Relaxed crystal structures

ZrV2O6 (Cm), relaxed in r2SCAN:
{"group": "Cm", "cell": {"a": 9.65, "b": 3.626, "c": 6.575, "beta": 118.09}, "sites": [["Zr", "2a", 0, 0, 0], ["V", "2a", 0.1531, 0, 0.5961], ["V", "2a", 0.7956, 0, 0.3576], ["O", "2a", -0.0005, 0, 0.671], ["O", "2a", 0.2295, 0, 0.3433], ["O", "2a", 0.3344, 0, 0.8615], ["O", "2a", 0.6226, 0, 0.0565], ["O", "2a", 0.6841, 0, 0.545], ["O", "2a", 0.9401, 0, 0.2621]]}
